Relaxed structures: RaCr2Bi2

Biaxial strain was applied to RaCr2Bi2 in the (110) plane. Positive strain is tensile. Indices refer to the conventional cell of the ordered crystal (I4/mmm). The atoms and the rest of the lattice relaxed, so that the only stress is the imposed one.

RaCr2Bi2 (I4/mmm), spin-polarized, relaxed in PBEsol (VASP):
{"group": "I4/mmm", "cell": {"a": 4.718, "c": 12.628}, "sites": [["Bi", "4e", 0, 0, 0.3648], ["Cr", "4d", 0, 0.5, 0.25], ["Ra", "2a", 0, 0, 0]]}

RaCr2Bi2 (I4/mmm), -1% biaxial strain in the (110) plane, spin-polarized, relaxed in PBEsol (VASP):
{"group": "Fmmm", "cell": {"a": 6.605, "b": 6.742, "c": 12.502}, "sites": [["Bi", "8i", 0, 0, 0.3648], ["Cr", "8f", 0.25, 0.25, 0.25], ["Ra", "4a", 0, 0, 0]]}

RaCr2Bi2 (I4/mmm), -1% biaxial strain in the (110) plane, spin-polarized, relaxed in r2SCAN (VASP):
{"group": "Fmmm", "cell": {"a": 6.829, "b": 6.97, "c": 12.597}, "sites": [["Bi", "8i", 0, 0, 0.3645], ["Cr", "8f", 0.25, 0.25, 0.25], ["Ra", "4a", 0, 0, 0]]}

RaCr2Bi2 (I4/mmm), +1% biaxial strain in the (110) plane, spin-polarized, relaxed in PBEsol (VASP):
{"group": "Fmmm", "cell": {"a": 6.606, "b": 6.738, "c": 12.755}, "sites": [["Bi", "8i", 0, 0, 0.3647], ["Cr", "8f", 0.25, 0.25, 0.25], ["Ra", "4a", 0, 0, 0]]}

RaCr2Bi2 (I4/mmm), +1% biaxial strain in the (110) plane, spin-polarized, relaxed in r2SCAN (VASP):
{"group": "Fmmm", "cell": {"a": 6.831, "b": 6.967, "c": 12.852}, "sites": [["Bi", "8i", 0, 0, 0.3642], ["Cr", "8f", 0.25, 0.25, 0.25], ["Ra", "4a", 0, 0, 0]]}

RaCr2Bi2 (I4/mmm), +2% biaxial strain in the (110) plane, spin-polarized, relaxed in PBEsol (VASP):
{"group": "Fmmm", "cell": {"a": 6.544, "b": 6.805, "c": 12.881}, "sites": [["Bi", "8i", 0, 0, 0.3644], ["Cr", "8f", 0.25, 0.25, 0.25], ["Ra", "4a", 0, 0, 0]]}

RaCr2Bi2 (I4/mmm), +2% biaxial strain in the (110) plane, spin-polarized, relaxed in r2SCAN (VASP):
{"group": "Fmmm", "cell": {"a": 6.768, "b": 7.036, "c": 12.979}, "sites": [["Bi", "8i", 0, 0, 0.3638], ["Cr", "8f", 0.25, 0.25, 0.25], ["Ra", "4a", 0, 0, 0]]}

RaCr2Bi2 (I4/mmm), +2% biaxial strain in the (110) plane, other dimensions held, spin-polarized, relaxed in PBEsol (VASP):
{"group": "Fmmm", "cell": {"a": 6.672, "b": 6.805, "c": 12.881}, "sites": [["Bi", "8i", 0, 0, 0.3633], ["Cr", "8f", 0.25, 0.25, 0.25], ["Ra", "4a", 0, 0, 0]]}

RaCr2Bi2 (I4/mmm), +2% biaxial strain in the (110) plane, other dimensions held, spin-polarized, relaxed in r2SCAN (VASP):
{"group": "Fmmm", "cell": {"a": 6.898, "b": 7.036, "c": 12.979}, "sites": [["Bi", "8i", 0, 0, 0.3627], ["Cr", "8f", 0.25, 0.25, 0.25], ["Ra", "4a", 0, 0, 0]]}
